Relaxed structures: KGaS2

In KGaS2, a fraction x of the K atoms was replaced by Cs. Every composition used one cell of 8 atoms with 2 of these sites, and the atoms and the lattice relaxed.

KGaS2 (I4/mcm), relaxed in r2SCAN (our DFT code):
{"group": "I4/mcm", "cell": {"a": 7.722, "c": 6.234}, "sites": [["Ga", "4b", 0, 0.5, 0.25], ["K", "4a", 0, 0, 0.25], ["S", "8h", 0.1559, 0.3441, 0.5]]}

KGaS2 (I4/mcm), relaxed in r2SCAN-L (VASP):
{"group": "I4/mcm", "cell": {"a": 7.679, "c": 6.243}, "sites": [["Ga", "4b", 0, 0.5, 0.25], ["K", "4a", 0, 0, 0.25], ["S", "8h", 0.157, 0.343, 0.5]]}

CsKGa2S4 (I422), relaxed in PBEsol (our DFT code):
{"group": "I422", "cell": {"a": 7.957, "c": 6.327}, "sites": [["Cs", "2a", 0, 0, 0], ["Ga", "4c", 0, 0.5, 0], ["K", "2b", 0, 0, 0.5], ["S", "8j", 0.1502, 0.3498, 0.25]]}

CsKGa2S4 (I422), relaxed in r2SCAN-L (VASP):
{"group": "I422", "cell": {"a": 8.026, "c": 6.365}, "sites": [["Cs", "2a", 0, 0, 0], ["Ga", "4c", 0, 0.5, 0], ["K", "2b", 0, 0, 0.5], ["S", "8j", 0.1488, 0.3512, 0.25]]}

CsGaS2 (I4/mcm), relaxed in r2SCAN (our DFT code):
{"group": "I4/mcm", "cell": {"a": 8.307, "c": 6.538}, "sites": [["Cs", "4a", 0, 0, 0.25], ["Ga", "4b", 0, 0.5, 0.25], ["S", "8h", 0.1418, 0.3582, 0.5]]}

CsGaS2 (I4/mcm), relaxed in PBEsol (our DFT code):
{"group": "I4/mcm", "cell": {"a": 8.152, "c": 6.493}, "sites": [["Cs", "4a", 0, 0, 0.25], ["Ga", "4b", 0, 0.5, 0.25], ["S", "8h", 0.1448, 0.3552, 0.5]]}
